Relaxed surfaces of CsNiAsO4 (R-3)

Miller indices refer to the conventional cell with roughly a = 5.0 Å, c = 30.4 Å. A slab's termination, or an adsorbate's site, needn't be the most stable one. Unless it was free, the lattice is the bulk crystal's, which may come from another functional.

A (1 0 -1 10) slab (8 As, 8 Cs, 8 Ni and 32 O atoms, net moment 4 μB), relaxed in r2SCAN+U:
56
Lattice="5.0576 0 0 0 17.948 0 0 0 29.5226" pbc="T T F"
O 2.684 5.263 8.393
Cs 0.153 6.616 8.548
O 3.568 2.823 9.427
As 2.698 4.255 9.701
O 1.036 3.964 10.129
Ni 5.034 2.391 10.498
O 0.01 8.703 10.743
O 3.436 5.069 11.037
Cs 2.54 10.148 11.084
O 1.422 1.472 11.37
O 0.836 6.318 11.818
Ni 0.033 4.485 11.996
As 0.004 7.789 12.138
O 4.004 2.394 12.182
As 2.34 2.239 12.58
O 3.432 7.512 12.603
Ni 2.544 5.669 12.752
O 1.673 3.764 12.978
O 2.508 12.313 13.146
Cs 4.894 17.677 13.124
O 0.838 8.656 13.365
Cs 5.038 13.7 13.584
O 4.227 5.022 13.778
O 2.318 1.234 13.938
O 3.328 9.914 14.193
Ni 2.523 8.029 14.391
As 2.508 11.378 14.533
O 1.641 6.172 14.551
As 0.006 5.903 14.998
O 0.874 11.109 14.984
Ni 5.047 9.252 15.14
O 4.244 7.367 15.338
O 0.191 16.05 15.604
O 3.346 12.258 15.753
Cs 2.535 3.584 15.951
O 1.676 8.625 16.172
O 0.004 4.969 16.387
Cs 2.673 17.559 16.423
O 0.84 13.523 16.561
Ni 5.029 11.615 16.783
O 4.139 9.77 16.929
As 0.169 15.046 16.96
As 2.51 9.495 17.397
O 3.562 14.879 17.353
Ni 2.487 12.806 17.533
O 1.682 10.968 17.717
O 1.085 15.82 18.169
Cs 5.031 7.134 18.443
O 4.137 12.217 18.503
O 2.505 8.583 18.793
Ni 2.536 14.903 19.041
O 1.482 13.326 19.402
As 4.878 13.039 19.833
O 4.014 14.476 20.1
Cs 2.367 10.68 20.977
O 4.891 12.039 21.148

A (1 0 -1 10) slab with OH added as an adsorbate (8 As, 8 Cs, 1 H, 8 Ni and 33 O atoms, net moment 1 μB), relaxed in r2SCAN+U with the first 14 atoms held:
58
Lattice="5.0576 0 0 0 17.948 0 0 0 29.5226" pbc="T T F"
O 2.625 5.231 7.139
Cs 0.104 6.595 7.318
O 3.483 2.777 8.152
As 2.657 4.23 8.452
O 1.001 3.967 8.926
Ni 5.034 2.341 9.18
O 0.004 8.706 9.49
O 3.422 5.055 9.768
Cs 2.532 10.153 9.836
O 1.5 1.433 10.089
O 0.824 6.316 10.566
Ni 0.016 4.47 10.756
O 4.062 2.469 10.91
As 0 7.789 10.883
As 2.389 2.246 11.293
O 3.428 7.51 11.349
Ni 2.536 5.661 11.49
O 1.684 3.751 11.709
O 2.516 12.314 11.886
Cs 4.949 17.727 11.954
O 0.838 8.657 12.11
Cs 5.045 13.715 12.323
O 4.221 5.025 12.531
O 2.402 1.252 12.657
O 3.334 9.908 12.934
Ni 2.526 8.025 13.135
O 1.638 6.173 13.293
As 2.518 11.373 13.27
As 0.004 5.904 13.746
O 0.884 11.109 13.724
Ni 5.053 9.249 13.887
O 4.246 7.372 14.087
O 0.049 16.042 14.427
O 3.363 12.25 14.486
Cs 2.535 3.571 14.694
O 1.684 8.633 14.924
O 0.006 4.976 15.137
O 0.819 13.523 15.295
Cs 2.569 17.594 15.293
Ni 5.047 11.608 15.518
O 4.15 9.774 15.68
As 0.065 14.992 15.735
As 2.519 9.502 16.147
O 3.461 14.698 16.125
Ni 2.516 12.826 16.248
O 1.701 10.984 16.463
O 0.932 15.796 16.987
Cs 5.044 7.12 17.188
O 4.178 12.218 17.262
O 2.514 8.6 17.55
Ni 2.476 15.089 17.87
O 1.533 13.434 18.046
O 3.141 16.765 18.027
H 4.028 16.613 18.383
As 4.922 13.102 18.533
O 3.959 14.478 18.882
Cs 2.482 10.737 19.691
O 5.045 12.155 19.876

A (1 0 -1 10) slab with O added as an adsorbate (8 As, 8 Cs, 8 Ni and 33 O atoms), relaxed in r2SCAN+U with the first 14 atoms held:
57
Lattice="5.0576 0 0 0 17.948 0 0 0 29.5226" pbc="T T F"
O 2.625 5.231 7.139
Cs 0.104 6.595 7.318
O 3.483 2.777 8.152
As 2.657 4.23 8.452
O 1.001 3.967 8.926
Ni 5.034 2.341 9.18
O 0.004 8.706 9.49
O 3.422 5.055 9.768
Cs 2.532 10.153 9.836
O 1.5 1.433 10.089
O 0.824 6.316 10.566
Ni 0.016 4.47 10.756
O 4.062 2.469 10.91
As 0 7.789 10.883
As 2.391 2.237 11.298
O 3.428 7.509 11.346
Ni 2.535 5.659 11.488
O 1.685 3.742 11.712
Cs 4.947 17.67 11.832
O 2.526 12.272 11.88
O 0.84 8.656 12.108
Cs 5.055 13.6 12.092
O 4.22 5.02 12.528
O 2.408 1.236 12.66
O 3.339 9.9 12.952
Ni 2.528 8.02 13.136
O 1.639 6.165 13.29
As 2.524 11.367 13.288
As 0.005 5.898 13.743
O 0.886 11.105 13.73
Ni 0 9.241 13.893
O 4.247 7.363 14.085
O 4.775 15.775 14.055
O 3.361 12.259 14.496
Cs 2.531 3.592 14.68
O 1.686 8.611 14.919
O 0.007 4.964 15.132
O 0.799 13.533 15.295
Cs 2.885 17.724 15.366
Ni 5.046 11.589 15.531
As 4.943 14.94 15.488
O 4.156 9.753 15.683
As 2.524 9.475 16.145
O 3.386 14.733 16.159
Ni 2.506 12.81 16.292
O 0.694 16.311 16.333
O 1.707 10.953 16.458
Cs 5.054 7.104 17.199
O 4.197 12.214 17.255
O 2.524 8.555 17.536
O 1.347 16.319 17.643
O 1.579 13.365 18.031
Ni 2.655 15.013 18.022
As 5.019 13.007 18.557
O 4.208 14.439 18.938
Cs 2.554 10.65 19.727
O 0.053 11.968 19.839

A (1 0 -1 10) slab with O added as an adsorbate (8 As, 8 Cs, 8 Ni and 33 O atoms, net moment 4 μB), relaxed in r2SCAN+U with the first 14 atoms held:
57
Lattice="5.0576 0 0 0 17.948 0 0 0 29.5226" pbc="T T F"
O 2.625 5.231 7.139
Cs 0.104 6.595 7.318
O 3.483 2.777 8.152
As 2.657 4.23 8.452
O 1.001 3.967 8.926
Ni 5.034 2.341 9.18
O 0.004 8.706 9.49
O 3.422 5.055 9.768
Cs 2.532 10.153 9.836
O 1.5 1.433 10.089
O 0.824 6.316 10.566
Ni 0.016 4.47 10.756
O 4.062 2.469 10.91
As 0 7.789 10.883
As 2.39 2.245 11.293
O 3.428 7.51 11.349
Ni 2.536 5.661 11.491
O 1.684 3.749 11.711
O 2.515 12.314 11.882
Cs 4.95 17.723 11.94
O 0.838 8.658 12.11
Cs 5.042 13.712 12.317
O 4.221 5.025 12.532
O 2.403 1.246 12.655
O 3.333 9.91 12.931
Ni 2.525 8.026 13.135
O 1.638 6.173 13.294
As 2.517 11.375 13.266
As 0.004 5.906 13.746
O 0.883 11.111 13.72
Ni 5.052 9.251 13.886
O 4.245 7.374 14.086
O 0.03 16.041 14.42
O 3.361 12.254 14.481
Cs 2.535 3.574 14.698
O 1.684 8.636 14.922
O 0.005 4.978 15.138
O 0.813 13.527 15.28
Cs 2.58 17.589 15.265
Ni 5.046 11.612 15.515
O 4.15 9.777 15.678
As 0.06 14.993 15.731
As 2.519 9.505 16.145
O 3.453 14.705 16.13
Ni 2.514 12.829 16.244
O 1.701 10.988 16.457
O 0.936 15.808 16.965
Cs 5.044 7.124 17.194
O 4.177 12.225 17.254
O 2.513 8.605 17.548
Ni 2.47 15.113 17.882
O 1.525 13.444 18.024
O 3.035 16.727 18.058
As 4.918 13.109 18.53
O 3.952 14.475 18.893
Cs 2.487 10.745 19.695
O 5.052 12.153 19.865

A (1 0 -1 10) slab with O2H added as an adsorbate (8 As, 8 Cs, 1 H, 8 Ni and 34 O atoms, net moment 1 μB), relaxed in r2SCAN+U with the first 14 atoms held:
59
Lattice="5.0576 0 0 0 17.948 0 0 0 29.5226" pbc="T T F"
O 2.625 5.231 7.139
Cs 0.104 6.595 7.318
O 3.483 2.777 8.152
As 2.657 4.23 8.452
O 1.001 3.967 8.926
Ni 5.034 2.341 9.18
O 0.004 8.706 9.49
O 3.422 5.055 9.768
Cs 2.532 10.153 9.836
O 1.5 1.433 10.089
O 0.824 6.316 10.566
Ni 0.016 4.47 10.756
O 4.062 2.469 10.91
As 0 7.789 10.883
As 2.391 2.24 11.295
O 3.429 7.508 11.348
Ni 2.536 5.659 11.49
O 1.684 3.743 11.712
O 2.519 12.303 11.879
Cs 4.946 17.685 11.894
O 0.839 8.655 12.109
Cs 5.049 13.702 12.297
O 4.221 5.021 12.529
O 2.405 1.234 12.654
O 3.335 9.908 12.937
Ni 2.527 8.023 13.135
O 1.64 6.167 13.292
As 2.518 11.374 13.271
As 0.006 5.899 13.744
O 0.883 11.108 13.719
Ni 5.054 9.248 13.887
O 4.248 7.366 14.085
O 0.031 16.004 14.323
O 3.357 12.258 14.486
Cs 2.537 3.554 14.695
O 1.685 8.629 14.919
O 0.009 4.967 15.132
Cs 2.573 17.566 15.209
O 0.814 13.523 15.301
Ni 5.047 11.612 15.515
O 4.154 9.77 15.677
As 0.063 15.013 15.688
As 2.523 9.498 16.142
O 3.459 14.753 16.108
Ni 2.515 12.834 16.261
O 1.706 10.979 16.456
O 0.903 15.839 16.902
Cs 5.049 7.129 17.19
O 4.181 12.218 17.262
O 2.519 8.583 17.538
Ni 2.505 15.061 17.839
O 1.569 13.359 18.096
O 3.099 16.829 18.316
As 4.995 12.999 18.556
O 4.127 14.435 18.897
H 4.433 15.787 19.096
O 4.186 16.833 19.098
Cs 2.509 10.622 19.702
O 5.043 12.001 19.869

A (1 0 -1 10) slab with O2H added as an adsorbate (8 As, 8 Cs, 1 H, 8 Ni and 34 O atoms, net moment 1 μB), relaxed in r2SCAN+U with the first 14 atoms held:
59
Lattice="5.0576 0 0 0 17.948 0 0 0 29.5226" pbc="T T F"
O 2.625 5.231 7.139
Cs 0.104 6.595 7.318
O 3.483 2.777 8.152
As 2.657 4.23 8.452
O 1.001 3.967 8.926
Ni 5.034 2.341 9.18
O 0.004 8.706 9.49
O 3.422 5.055 9.768
Cs 2.532 10.153 9.836
O 1.5 1.433 10.089
O 0.824 6.316 10.566
Ni 0.016 4.47 10.756
O 4.062 2.469 10.91
As 0 7.789 10.883
As 2.39 2.246 11.292
O 3.428 7.511 11.347
Ni 2.537 5.663 11.491
O 1.684 3.748 11.712
O 2.52 12.319 11.892
Cs 4.947 17.714 11.91
O 0.838 8.658 12.109
Cs 5.048 13.708 12.334
O 4.221 5.024 12.529
O 2.403 1.241 12.65
O 3.334 9.913 12.934
Ni 2.526 8.027 13.134
O 1.639 6.172 13.291
As 2.52 11.378 13.277
As 0.005 5.905 13.744
O 0.884 11.116 13.727
Ni 5.053 9.252 13.887
O 4.247 7.372 14.083
O 0.049 16.042 14.427
O 3.36 12.256 14.495
Cs 2.537 3.576 14.704
O 1.684 8.631 14.917
O 0.007 4.975 15.134
Cs 2.556 17.563 15.187
O 0.819 13.538 15.32
Ni 5.047 11.605 15.527
O 4.151 9.769 15.676
As 0.05 14.998 15.744
As 2.52 9.495 16.145
O 3.449 14.721 16.129
Ni 2.515 12.82 16.275
O 1.702 10.974 16.462
O 0.906 15.819 17.003
Cs 5.047 7.115 17.197
O 4.18 12.203 17.259
O 2.517 8.584 17.54
Ni 2.517 15.067 17.904
O 3.127 16.842 18.002
O 1.546 13.386 18.076
H 4.974 16.621 18.145
As 4.947 13.046 18.552
O 4.286 17.094 18.696
O 4.048 14.461 18.873
Cs 2.486 10.681 19.721
O 5.038 12.06 19.872

A (1 0 -1 10) slab with O2H added as an adsorbate (8 As, 8 Cs, 1 H, 8 Ni and 34 O atoms, net moment 1 μB), relaxed in r2SCAN+U with the first 14 atoms held:
59
Lattice="5.0576 0 0 0 17.948 0 0 0 29.5226" pbc="T T F"
O 2.625 5.231 7.139
Cs 0.104 6.595 7.318
O 3.483 2.777 8.152
As 2.657 4.23 8.452
O 1.001 3.967 8.926
Ni 5.034 2.341 9.18
O 0.004 8.706 9.49
O 3.422 5.055 9.768
Cs 2.532 10.153 9.836
O 1.5 1.433 10.089
O 0.824 6.316 10.566
Ni 0.016 4.47 10.756
O 4.062 2.469 10.91
As 0 7.789 10.883
As 2.389 2.245 11.295
O 3.428 7.511 11.349
Ni 2.536 5.661 11.491
O 1.684 3.75 11.711
O 2.514 12.307 11.876
Cs 4.942 17.712 11.915
O 0.837 8.658 12.11
Cs 5.044 13.696 12.266
O 4.221 5.027 12.532
O 2.401 1.247 12.657
O 3.335 9.91 12.934
Ni 2.525 8.027 13.135
O 1.638 6.174 13.294
As 2.516 11.375 13.265
As 0.004 5.907 13.748
O 0.882 11.109 13.717
Ni 5.053 9.252 13.887
O 4.246 7.375 14.089
O 0.054 16.02 14.338
O 3.362 12.259 14.475
Cs 2.533 3.57 14.698
O 1.685 8.638 14.923
O 0.005 4.981 15.14
O 0.81 13.51 15.261
Cs 2.592 17.612 15.278
Ni 5.045 11.615 15.511
O 4.151 9.782 15.681
As 0.059 14.99 15.662
As 2.518 9.513 16.145
O 3.456 14.76 16.084
Ni 2.517 12.847 16.232
O 1.706 10.999 16.452
O 0.937 15.782 16.894
Cs 5.041 7.128 17.191
O 4.182 12.267 17.249
O 2.51 8.614 17.55
Ni 2.461 15.087 17.834
O 1.568 13.398 18.055
O 2.842 16.87 18.213
O 4.181 17.212 18.21
As 4.949 13.126 18.526
H 4.606 16.389 18.561
O 4.095 14.584 18.805
Cs 2.466 10.752 19.681
O 5.01 12.176 19.872

A (1 0 -1 10) slab with O2H added as an adsorbate (8 As, 8 Cs, 1 H, 8 Ni and 34 O atoms, net moment 1 μB), relaxed in r2SCAN+U with the first 14 atoms held:
59
Lattice="5.0576 0 0 0 17.948 0 0 0 29.5226" pbc="T T F"
O 2.625 5.231 7.139
Cs 0.104 6.595 7.318
O 3.483 2.777 8.152
As 2.657 4.23 8.452
O 1.001 3.967 8.926
Ni 5.034 2.341 9.18
O 0.004 8.706 9.49
O 3.422 5.055 9.768
Cs 2.532 10.153 9.836
O 1.5 1.433 10.089
O 0.824 6.316 10.566
Ni 0.016 4.47 10.756
O 4.062 2.469 10.91
As 0 7.789 10.883
As 2.389 2.244 11.295
O 3.428 7.511 11.35
Ni 2.536 5.66 11.49
O 1.685 3.75 11.711
O 2.519 12.302 11.878
Cs 4.939 17.703 11.898
O 0.838 8.658 12.111
Cs 5.049 13.693 12.261
O 4.221 5.026 12.531
O 2.401 1.247 12.657
O 3.337 9.908 12.939
Ni 2.527 8.026 13.136
O 1.639 6.174 13.294
As 2.521 11.374 13.269
As 0.005 5.905 13.745
O 0.886 11.107 13.721
Ni 5.055 9.25 13.888
O 4.248 7.374 14.088
O 0.009 15.977 14.278
O 3.365 12.257 14.482
Cs 2.536 3.567 14.7
O 1.688 8.639 14.927
O 0.007 4.978 15.137
O 0.81 13.511 15.282
Cs 2.58 17.586 15.266
Ni 5.051 11.619 15.506
As 0.046 15.003 15.648
O 4.155 9.784 15.685
As 2.522 9.513 16.146
O 3.453 14.731 16.098
Ni 2.523 12.858 16.237
O 1.71 10.999 16.462
O 0.873 15.834 16.864
Cs 5.048 7.117 17.18
O 4.192 12.248 17.28
O 2.517 8.609 17.549
Ni 2.492 15.152 17.813
O 1.597 13.386 18.086
O 3.151 16.942 18.223
As 5.055 12.998 18.54
O 4.136 14.466 18.917
H 4.556 15.407 18.942
O 4.303 16.952 18.873
Cs 2.524 10.64 19.723
O 5.052 12.055 19.886

A (1 0 -1 10) slab with O2H added as an adsorbate (8 As, 8 Cs, 1 H, 8 Ni and 34 O atoms, net moment 5 μB), relaxed in r2SCAN+U with the first 14 atoms held:
59
Lattice="5.0576 0 0 0 17.948 0 0 0 29.5226" pbc="T T F"
O 2.625 5.231 7.139
Cs 0.104 6.595 7.318
O 3.483 2.777 8.152
As 2.657 4.23 8.452
O 1.001 3.967 8.926
Ni 5.034 2.341 9.18
O 0.004 8.706 9.49
O 3.422 5.055 9.768
Cs 2.532 10.153 9.836
O 1.5 1.433 10.089
O 0.824 6.316 10.566
Ni 0.016 4.47 10.756
O 4.062 2.469 10.91
As 0 7.789 10.883
As 2.389 2.243 11.294
O 3.428 7.511 11.349
Ni 2.536 5.662 11.491
O 1.685 3.747 11.712
O 2.518 12.308 11.881
Cs 4.939 17.695 11.877
O 0.838 8.658 12.109
Cs 5.046 13.692 12.278
O 4.221 5.026 12.531
O 2.401 1.24 12.653
O 3.334 9.913 12.937
Ni 2.526 8.029 13.136
O 1.639 6.174 13.293
As 2.517 11.378 13.271
As 0.005 5.907 13.746
O 0.881 11.113 13.719
Ni 5.053 9.254 13.887
O 4.247 7.374 14.086
O 0.022 16.002 14.303
O 3.357 12.26 14.487
Cs 2.536 3.576 14.694
O 1.686 8.641 14.919
O 0.007 4.977 15.136
Cs 2.571 17.57 15.214
O 0.813 13.526 15.286
Ni 5.048 11.619 15.515
O 4.154 9.781 15.678
As 0.059 15.014 15.666
As 2.521 9.512 16.142
O 3.45 14.758 16.086
Ni 2.521 12.852 16.253
O 1.708 10.996 16.454
O 0.895 15.842 16.88
Cs 5.046 7.131 17.185
O 4.183 12.242 17.252
O 2.515 8.603 17.54
Ni 2.508 15.068 17.812
O 1.567 13.373 18.097
O 3.052 16.841 18.275
As 4.985 13.031 18.552
O 4.126 14.469 18.882
H 4.451 15.897 19.037
O 4.166 16.904 19.024
Cs 2.487 10.667 19.716
O 5.028 12.034 19.865

A (1 0 -1 10) slab (8 As, 8 Cs, 8 Ni and 32 O atoms), relaxed in r2SCAN+U with the first 14 atoms held:
56
Lattice="5.0576 0 0 0 17.948 0 0 0 29.5226" pbc="T T F"
O 2.625 5.231 7.139
Cs 0.104 6.595 7.318
O 3.483 2.777 8.152
As 2.657 4.23 8.452
O 1.001 3.967 8.926
Ni 5.034 2.341 9.18
O 0.004 8.706 9.49
O 3.422 5.055 9.768
Cs 2.532 10.153 9.836
O 1.5 1.433 10.089
O 0.824 6.316 10.566
Ni 0.016 4.47 10.756
O 4.062 2.469 10.91
As 0 7.789 10.883
As 2.391 2.243 11.293
O 3.428 7.51 11.348
Ni 2.536 5.664 11.491
O 1.684 3.744 11.714
O 2.51 12.315 11.888
Cs 4.951 17.691 11.873
O 0.835 8.658 12.11
Cs 5.039 13.707 12.34
O 4.22 5.024 12.53
O 2.405 1.234 12.649
O 3.328 9.916 12.937
Ni 2.524 8.03 13.135
O 1.638 6.171 13.293
As 2.512 11.381 13.277
As 0.003 5.906 13.746
O 0.877 11.117 13.73
Ni 5.049 9.258 13.889
O 4.244 7.372 14.086
O 0.11 16.053 14.375
O 3.353 12.264 14.492
Cs 2.533 3.58 14.683
O 1.68 8.63 14.913
O 0.004 4.972 15.134
Cs 2.62 17.544 15.152
O 0.83 13.543 15.308
Ni 5.036 11.624 15.532
O 4.144 9.778 15.676
As 0.124 15.044 15.73
As 2.514 9.499 16.14
O 3.51 14.817 16.113
Ni 2.499 12.819 16.265
O 1.691 10.974 16.456
O 1.013 15.853 16.936
Cs 5.039 7.136 17.187
O 4.151 12.235 17.252
O 2.509 8.583 17.534
Ni 2.538 14.946 17.843
O 1.514 13.319 18.097
As 4.915 13.058 18.569
O 4.088 14.51 18.87
Cs 2.41 10.692 19.709
O 4.946 12.056 19.882
